Relaxed structures: amorphous Si39Te33Se28

A learned potential made each cell by melting and quenching, and DFT then relaxed it at 0 K.

A cell of the glass, with its volume free (28 Se, 39 Si and 33 Te atoms), relaxed in r2SCAN+rVV10:
100
Lattice="14.7795 0 0 0 14.7795 0 0 0 14.7795" pbc="T T T"
Te 10.758 12.395 0.236
Te 5.016 3.588 0.647
Si 8.835 10.801 0.592
Si 1.986 12.652 0.578
Te 0.403 10.706 0.835
Te 6.905 6.647 0.981
Se 0.654 14.44 1.074
Se 7.213 12.206 1.378
Te 2.034 4.711 1.671
Si 5.432 10.858 1.829
Se 10.062 4.496 2.141
Si 14.581 5.766 2.164
Te 9.767 9.369 2.482
Te 3.707 12.591 2.508
Si 6.368 3.168 2.776
Si 7.64 8.083 2.884
Te 6.21 0.663 3.004
Se 13.704 3.835 3.017
Te 2.056 1.573 3.522
Te 0.041 7.874 3.52
Si 8.353 4.099 3.616
Se 5.865 9.392 3.581
Si 11.62 4.202 3.791
Si 4.34 1.49 4.501
Se 12.008 12.968 4.63
Se 11.314 2.131 4.694
Te 7.832 6.377 4.804
Te 5.091 3.87 4.865
Te 1.113 12.252 5.045
Si 9.146 2.439 5.322
Si 1.798 14.691 5.375
Te 11.614 6.111 5.461
Si 14.117 6.552 5.542
Se 8.324 0.251 5.718
Te 1.253 4.924 5.818
Se 3.243 8.167 5.865
Si 13.789 13.178 6.084
Se 3.92 0.115 6.283
Te 5.561 11.808 6.439
Te 9.606 10.351 6.487
Si 11.011 12.451 6.626
Te 14.578 0.72 6.668
Si 4.515 9.64 7.152
Te 8.642 3.742 7.397
Te 14.152 8.35 7.448
Si 9.762 14.276 7.398
Si 2.021 8.198 7.816
Si 7.483 10.796 7.771
Se 12.891 12.127 7.92
Se 11.273 1.079 8.069
Te 6.533 8.487 8.141
Si 1.094 4.664 8.321
Te 2.535 2.596 8.601
Se 13.606 4.552 8.684
Se 2.868 10.119 8.678
Te 10.561 7.04 9.095
Si 9.693 2.302 9.225
Si 13.051 6.68 9.334
Te 2.477 6.416 9.494
Si 8.882 13.677 9.519
Te 2.178 13.515 9.7
Se 7.615 11.795 9.832
Te 5.767 1.484 9.88
Se 7.53 4.896 10.099
Si 8.171 0.901 10.432
Si 1.76 1.108 10.522
Te 14.097 1.645 10.686
Se 10.953 3.46 10.773
Si 9.674 5.353 10.769
Te 11.1 13.636 10.78
Te 11.59 10.188 11.187
Se 14.033 6.91 11.313
Se 1.629 10.218 11.658
Si 1.44 12.482 11.874
Te 5.463 7.162 12.216
Si 7.14 5.28 12.338
Si 5.279 1.45 12.372
Si 13.017 8.771 12.421
Se 14.079 12.877 12.545
Si 2.86 1.602 12.575
Se 2.486 3.901 12.67
Si 14 0.391 12.841
Si 8.361 0.554 12.778
Se 9.244 6.02 12.923
Si 10.38 14.092 13.132
Se 6.318 14.377 13.297
Si 6.508 3.233 13.436
Si 0.287 9.482 13.373
Se 8.294 9.698 13.433
Se 3.081 13.073 13.394
Se 13.701 4.233 13.889
Se 12.019 0.79 13.971
Se 8.584 2.456 14.04
Te 1.445 7.324 14.032
Si 1.072 1.14 14.134
Si 6.463 8.469 14.097
Si 1.018 3.493 14.429
Te 12.04 7.783 14.578
Te 4.395 9.744 14.65
Si 14.021 6.323 14.778

A cell of the glass, with its volume free (28 Se, 39 Si and 33 Te atoms), relaxed in r2SCAN+rVV10:
100
Lattice="15.1141 0 0 0 15.1141 0 0 0 15.1141" pbc="T T T"
Si 0.677 11.594 0.169
Te 12.01 1.159 0.441
Si 2.429 5.559 0.478
Se 3.086 14.655 0.627
Te 11.196 7.25 0.703
Te 2.777 8.008 0.991
Si 11.874 4.854 1.077
Si 13.757 14.74 1.197
Si 5.081 0.347 1.543
Si 6.476 13.569 1.469
Se 6.88 4.632 1.578
Te 7.568 8.507 1.713
Te 14.165 4.593 2.145
Te 10.661 10.945 2.053
Te 5.153 11.556 2.234
Se 10.371 3.539 2.257
Se 0.381 0.72 2.434
Te 3.123 3.855 2.396
Si 9.505 7.155 2.514
Si 2.094 14.101 2.576
Te 1.016 11.835 2.683
Se 8.281 14.014 2.809
Si 8.724 5.001 2.896
Se 12.666 13.811 2.988
Si 5.27 4.961 3.172
Te 14.081 8.86 3.363
Si 4.548 1.519 3.547
Si 8.865 11.933 3.56
Si 11.824 9.783 3.982
Si 6.788 8.676 4.088
Si 6.727 11.012 4.107
Si 14.033 0.066 4.183
Te 4.7 7.221 4.247
Si 10.509 7.914 4.472
Te 3.372 14.569 4.63
Se 6.582 1.629 4.712
Si 6.196 3.857 5.017
Se 13.387 2.039 5.121
Se 8.286 4.832 5.156
Se 0.81 6.126 5.382
Te 11.931 6.079 5.477
Si 14.057 7.457 5.457
Te 10.342 14.971 5.487
Si 9.901 12.479 5.597
Te 8.579 8.634 5.925
Se 14.957 14.056 5.896
Te 12.094 11.304 5.963
Se 6.174 12.096 6.095
Si 14.525 1.001 6.828
Se 1.183 2.375 7.215
Te 4.95 3.922 7.238
Si 8.202 12.192 7.204
Si 1.363 7.152 7.384
Te 3.579 8.354 7.566
Te 14.485 8.638 7.663
Si 10.226 15.022 7.975
Te 4.18 14.955 8.24
Si 3.987 6.013 8.437
Se 8.203 14.102 8.541
Te 10.132 2.305 8.748
Si 13.515 0.531 8.866
Si 2.128 1.162 8.903
Se 12 13.902 8.936
Se 1.786 5.547 8.979
Si 8.31 10.638 8.98
Se 10.517 9.966 9.138
Te 9.624 6.022 9.192
Se 6.953 8.759 9.173
Si 12.318 2.163 10.015
Se 13.309 4.218 10.058
Te 0.425 14.781 10.079
Se 3.101 2.567 10.431
Si 4.581 0.795 10.54
Te 5.438 5.892 10.478
Si 10.221 8.138 10.461
Si 11.514 5.482 10.758
Te 7.467 11.836 11.024
Se 12.341 7.582 11.145
Te 6.897 1.343 11.353
Si 7.103 9.37 11.414
Te 1.706 7.852 11.927
Se 12.112 1.073 12.033
Si 4.063 6.965 12.331
Se 8.946 8.362 12.346
Te 3.889 14.238 12.268
Se 10.468 4.665 12.62
Te 5.373 8.969 13.216
Si 5.987 0.039 13.334
Si 13.207 2.298 13.627
Se 13.996 5.994 13.618
Te 0.594 2.481 13.848
Te 4.039 4.899 13.761
Si 12.327 4.43 13.93
Si 1.695 9.107 14.123
Se 2.623 11.229 14.142
Te 7.323 13.199 14.23
Te 14.5 13.51 14.294
Se 14.646 9.692 14.698
Se 5.838 1.668 14.937
Si 0.25 4.758 15.017

A cell of the glass, with its volume free (28 Se, 39 Si and 33 Te atoms), relaxed in r2SCAN+rVV10:
100
Lattice="14.8242 0 0 0 14.8242 0 0 0 14.8242" pbc="T T T"
Si 4.788 0.623 0.317
Si 5.013 12.467 0.462
Se 3.248 10.988 0.649
Se 2.926 1.939 0.687
Te 7.324 11.391 0.912
Si 10.827 13.176 0.855
Te 12.914 14.62 0.944
Te 14.719 4.372 0.962
Te 7.012 3.789 1.257
Te 11.909 7.318 1.66
Te 6 7.541 1.66
Te 10.78 10.898 1.785
Te 10.774 2.949 1.924
Te 8.907 14.521 1.928
Si 12.436 4.813 1.979
Se 5.047 14.043 2.139
Te 1.395 8.098 2.376
Si 3.299 2.681 2.826
Se 3.245 4.996 2.76
Si 1.023 5.638 2.815
Te 5.457 2.147 4.042
Te 1.401 1.735 4.149
Si 12.8 4.597 4.331
Te 9.263 6.291 4.265
Te 2.634 11.108 4.712
Si 1.728 8.748 4.78
Se 12.67 9.324 4.808
Te 7.105 9.611 4.831
Se 0.03 5.449 4.88
Se 12.729 2.381 4.983
Te 10.869 12.995 5.259
Te 5.039 5.936 5.47
Se 6.903 13.675 5.557
Si 11.285 5.796 5.681
Te 14.588 13.669 5.766
Se 9.026 1.669 5.879
Si 4.551 3.354 6.035
Si 8.31 7.808 6.04
Si 14.61 9.364 6.015
Si 8.962 14.24 6.341
Si 2.484 2.224 6.384
Si 0.78 11.473 6.417
Te 2.748 7.165 6.496
Si 11.985 7.89 6.477
Si 11.1 2.309 6.605
Si 12.453 13.543 7.132
Te 3.476 0.034 7.245
Te 6.09 10.317 7.328
Te 6.822 6.406 7.54
Si 6.813 12.68 7.649
Se 6.057 2.96 7.69
Te 9.957 8.709 7.746
Te 10.836 4.515 7.793
Te 14.009 7.891 7.978
Te 0.924 3.301 8.067
Te 11.899 0.815 8.438
Se 1.767 11.376 8.474
Se 8.796 13.497 8.493
Si 4.574 1.623 8.82
Te 12.663 11.769 8.951
Se 5.213 12.842 9.169
Se 0.447 14.744 9.547
Si 2.825 2.924 9.708
Si 0.166 12.465 9.716
Te 3.625 5.287 9.971
Te 5.963 0.558 10.607
Se 7.077 6.252 11.148
Se 8.721 2.986 11.309
Se 3.173 11.489 11.548
Se 13.289 9.068 11.589
Si 0.637 0.642 11.703
Si 5.384 4.789 11.703
Se 2.442 2.1 11.821
Si 0.967 11.981 11.875
Si 6.506 2.701 12.019
Se 11.798 14.262 12.042
Te 13.873 2.442 12.543
Te 11.545 5.816 12.464
Se 10.222 10.964 12.457
Te 5.58 9.22 12.595
Si 0.055 10.062 12.886
Se 8.292 13.982 12.925
Si 9.568 4.266 13.055
Se 0.714 13.794 13.247
Si 7.898 5.977 13.266
Se 1.72 8.533 13.301
Si 10.352 13.073 13.342
Si 11.959 9.763 13.394
Si 3.37 10.116 13.366
Se 4.575 13.862 13.516
Se 4.205 5.366 13.606
Se 8.783 8.109 13.643
Si 12.135 1.022 13.658
Si 11.128 7.674 14.166
Si 6.53 2.01 14.347
Si 10.279 2.395 14.323
Si 8.516 0.802 14.513
Se 13.582 10.688 14.684
Si 6.116 5.693 14.774
Si 6.836 9.139 14.762

A cell of the glass, with its volume free (28 Se, 39 Si and 33 Te atoms), relaxed in r2SCAN+rVV10:
100
Lattice="14.9441 0 0 0 14.9441 0 0 0 14.9441" pbc="T T T"
Te 11.024 6.221 -0.001
Si 14.93 4.226 0.146
Se 9.263 2.6 0.229
Te 13.228 10.221 0.251
Te 0.006 6.664 0.572
Si 4.648 13.718 1.342
Te 4.537 1.341 1.37
Si 9.78 4.529 1.434
Te 3.841 5.347 1.365
Si 14.601 12.033 1.443
Te 7.099 13.073 1.616
Si 2.014 1.228 1.651
Se 1.713 11.11 1.898
Si 7.878 5.854 1.976
Te 0.637 3.187 2.405
Te 9.212 9.899 2.559
Si 3.031 12.792 2.802
Te 5.243 8.447 2.947
Te 11.153 3.246 3.164
Si 7.757 7.917 3.186
Se 13.269 12.703 3.213
Se 6.604 4.464 3.3
Si 7.569 11.552 3.604
Te 1.556 14.655 3.59
Se 14.688 9.175 3.943
Te 12.136 6.52 4.063
Si 5.646 10.478 4.351
Se 4.038 12.063 4.719
Si 13.924 11.181 4.761
Si 7.898 4.956 5.117
Si 9.884 3.776 5.284
Si 13.095 8.407 5.398
Te 8.34 7.36 5.566
Te 8.347 12.844 5.647
Te 2.913 3.08 5.794
Se 0.855 11.697 5.98
Se 9.319 1.689 6.072
Te 11.916 10.541 6.11
Si 11.606 5.181 6.151
Te 2.263 5.695 6.234
Te 13.64 3.605 6.492
Se 5.817 9.836 6.541
Se 0.111 0.509 6.753
Se 6.772 4.42 6.999
Se 5.705 0.814 7.053
Si 7.47 2.261 7.322
Si 7.47 11.179 7.341
Si 13.674 7.394 7.405
Si 0.11 5.484 7.538
Si 0.538 13.327 7.512
Si 3.992 2.171 7.922
Se 11.574 6.563 7.978
Te 9.22 9.704 8.452
Te 2.853 13.173 8.517
Si 14.237 0.665 8.895
Se 14.311 8.966 8.919
Te 12.434 2.496 9.127
Te 13.578 13.164 9.139
Se 2.947 7.955 9.193
Se 6.573 12.2 9.189
Si 2.905 0.6 9.331
Se 10.049 13.858 9.332
Se 4.484 3.865 9.428
Si 7.958 2.278 9.595
Te 9.129 4.509 9.852
Te 0.264 5.214 10.04
Si 0.849 7.674 10.111
Se 0.972 1.371 10.319
Si 8.091 10.913 10.327
Si 9.206 0.567 10.674
Si 5.896 2.503 10.653
Te 6.262 7.278 10.979
Te 4.628 0.393 11.174
Si 3.985 8.314 11.178
Si 9.552 12.533 11.172
Se 4.184 10.591 11.332
Te 11.383 1.349 11.732
Si 7.521 9.265 11.914
Se 11.289 11.226 11.936
Se 9.582 8.264 12.247
Se 0.621 8.509 12.21
Si 8.922 4.427 12.343
Te 8.251 14.174 12.599
Se 14.779 12.634 12.68
Te 6.762 3.124 12.924
Si 2.661 7.765 13.041
Si 10.713 3.266 13.436
Se 1.506 4.016 13.408
Si 8.908 6.479 13.531
Si 4.759 10.643 13.534
Si 12.718 12.061 13.503
Se 7.007 10.29 13.9
Te 4.024 12.999 13.939
Te 1.216 0.577 14.29
Si 2.305 5.916 14.52
Se 3.573 9.054 14.684
Si 14.546 13.689 14.705
Se 12.219 13.982 14.653
Te 6.687 6.446 14.779
Te 12.867 2.798 14.856

A cell of the glass, with its volume free (28 Se, 39 Si and 33 Te atoms), relaxed in r2SCAN+rVV10:
100
Lattice="14.9553 0 0 0 14.9553 0 0 0 14.9553" pbc="T T T"
Se 6.439 11.543 0.13
Si 4.178 11.016 0.209
Se 8.533 5.358 0.6
Te 11.922 11.506 0.739
Si 7.528 7.368 1.026
Se 3.031 12.856 1.021
Se 13.101 3.898 1.542
Se 8.982 9.095 1.537
Se 2.701 7.656 1.589
Si 3.708 9.613 1.984
Si 7.229 10.499 2.061
Se 12.334 0.064 2.234
Se 8.973 13.822 2.289
Si 11.156 13.074 2.579
Si 2.609 11.477 2.821
Te 5.51 3.287 2.988
Te 9.275 2.513 3.071
Te 6.166 6.77 3.055
Si 5.625 9.207 3.191
Te 0.165 11.165 3.169
Si 7.814 12.262 3.481
Si 13.021 4.722 3.66
Te 10.984 6.18 3.707
Si 11.256 1.23 3.903
Te 5.642 13.541 4.064
Se 14.832 5.86 4.558
Se 12.597 9.201 4.663
Si 3.859 11.83 4.79
Si 11.132 12.527 4.937
Te 12.793 2.732 5.166
Si 6.291 3.224 5.22
Se 9.121 11.398 5.167
Se 14.204 14.277 5.231
Se 1.494 2.384 5.317
Si 8.493 2.495 5.463
Si 14.927 12.103 5.496
Te 5.084 9.763 5.58
Si 11.342 7.616 5.73
Si 10.733 14.723 5.714
Si 12.78 11.062 5.993
Si 0.897 4.445 6.071
Te 8.32 0.127 6.338
Te 8.914 8.071 6.262
Se 4.882 2.077 6.63
Te 2.919 5.85 6.586
Se 6.312 5.315 6.679
Te 2.231 12.271 6.719
Te 9.951 3.967 6.941
Si 14.077 0.007 7.439
Si 0.611 1.847 7.365
Si 4.484 4.104 7.588
Se 12.397 6.865 7.649
Te 11.676 0.392 7.971
Se 14.765 3.896 8.028
Si 8.011 4.826 8.255
Se 12.67 10.681 8.29
Se 2.412 1.09 8.532
Si 9.343 8.631 8.687
Te 8.081 10.844 8.697
Si 11.685 8.661 8.897
Se 14.804 13.435 9.027
Se 5.745 14.557 9.473
Se 7.255 3.151 9.647
Si 8.25 6.752 9.658
Te 5.974 7.867 9.77
Si 5.104 3.896 9.876
Si 1.089 0.101 10.114
Te 10.764 4.055 10.815
Te 2.466 6.315 10.907
Se 14.67 1.623 11.029
Si 4.941 5.93 10.983
Te 11.164 11.676 11.125
Te 9.442 14.849 11.069
Si 12.359 8.297 11.178
Si 7.072 13.862 11.216
Si 4.411 0.109 11.264
Se 13.748 6.48 11.281
Te 7.308 11.339 11.344
Se 2.474 13.872 11.535
Te 3.834 2.534 11.564
Si 9.223 5.872 11.645
Te 13.447 10.414 12.013
Te 12.936 14.804 12.245
Si 9.857 2.171 12.29
Te 10.393 7.852 12.778
Se 5.745 14.365 13.008
Te 3.041 10.041 13.113
Si 5.747 5.816 13.191
Se 7.913 2.63 13.389
Si 7.885 4.918 13.385
Si 2.268 5.985 13.404
Si 13.892 6.282 13.592
Te 10.661 13.017 13.599
Te 11.802 1.737 13.863
Se 0.489 4.653 13.902
Te 6.36 8.157 13.884
Si 2.003 8.106 14.415
Te 4.061 4.734 14.665
Te 14.485 8.447 14.71
Te 11.836 5.586 14.873

A cell of the glass, with its volume free (28 Se, 39 Si and 33 Te atoms), relaxed in r2SCAN+rVV10:
100
Lattice="14.8408 0 0 0 14.8408 0 0 0 14.8408" pbc="T T T"
Si 4.683 10.855 0.298
Si 8.909 3.538 0.362
Te 6.931 5.194 0.377
Se 4.479 1.842 0.59
Si 7.024 10.932 0.716
Te 8.335 8.796 0.821
Si 9.182 13.13 0.931
Te 2.847 5.142 1.022
Te 11.349 14.497 1.024
Si 4.932 3.875 1.502
Se 2.838 10.864 1.694
Te 13.393 5.014 2.022
Te 14.323 8.884 2.237
Te 7.456 14.593 2.158
Se 11.207 11.147 2.674
Si 7.59 12.12 2.661
Te 9.459 3.252 2.794
Si 7.592 4.928 2.937
Se 4.996 8.288 2.968
Si 3.98 10.27 3.547
Se 14.581 12.452 3.503
Te 4.276 14.143 3.622
Se 5.641 3.967 3.671
Si 13.783 6.877 3.676
Si 13.21 10.594 3.765
Si 5.545 11.974 3.912
Te 13.229 3.141 4.02
Te 8.479 6.981 4.051
Si 9.431 11.579 4.077
Te 2.523 2.657 4.578
Se 0.925 6.23 4.749
Si 6.243 7.923 4.848
Se 12.064 7.345 5.011
Si 0.442 4.045 5.16
Si 1.068 12.027 5.341
Te 2.326 9.81 5.364
Se 9.88 13.475 5.36
Se 9.346 9.855 5.615
Si 2.767 13.652 5.568
Se 4.985 6.53 6.145
Te 13.153 9.677 6.122
Si 6.29 11.878 6.088
Si 7.135 9.66 6.22
Se 6.849 0.732 6.325
Si 2.16 0.948 6.385
Si 7.982 13.479 6.623
Te 8.474 4.662 7.001
Te 14.583 0.963 7.063
Te 10.635 1.53 7.183
Si 14.762 3.495 7.359
Te 14.549 12.069 7.37
Te 4.218 12.605 7.518
Si 8.481 2.286 7.798
Si 6.565 6.234 7.786
Si 5.266 0.106 7.958
Se 3.518 1.491 8.244
Te 12.67 4.492 8.301
Te 7.463 8.532 8.454
Se 3.544 8.931 8.626
Te 14.672 7.801 8.674
Se 1.513 4.213 8.872
Te 8.465 13.127 9.093
Si 14.577 5.449 9.667
Si 6.754 0.017 9.757
Te 5.349 5.378 9.797
Se 7.538 2.163 9.875
Si 1.69 8.812 10.022
Si 4.276 7.627 10.337
Se 12.729 12.386 10.322
Te 14.542 0.942 10.766
Te 11.919 8.055 10.818
Se 5.666 11.117 10.937
Te 1.681 11.16 11.002
Se 2.311 7.059 11.39
Te 9.533 5.04 11.701
Se 5.61 14.718 11.698
Si 14.16 11.385 11.826
Si 5.405 9.031 11.857
Si 12.974 14.086 11.856
Te 2.987 3.137 11.971
Se 7.28 7.767 11.968
Se 10.78 14.786 11.968
Te 14.163 5.024 12.148
Si 0.501 2.762 12.351
Te 9.683 11.086 12.466
Si 6.024 12.66 12.636
Si 10.422 7.235 12.656
Te 13.64 9.059 12.698
Si 8.845 8.85 13.213
Se 14.009 12.93 13.543
Se 8.432 1.712 13.92
Si 10.579 4.508 13.905
Te 3.965 8.817 13.891
Si 8.003 12.312 13.886
Si 10.653 1.05 13.959
Se 12.112 2.822 14.059
Se 4.262 12.839 14.08
Si 2.725 3.019 14.462
Se 0.612 2.147 14.584
Se 11.431 6.505 14.601
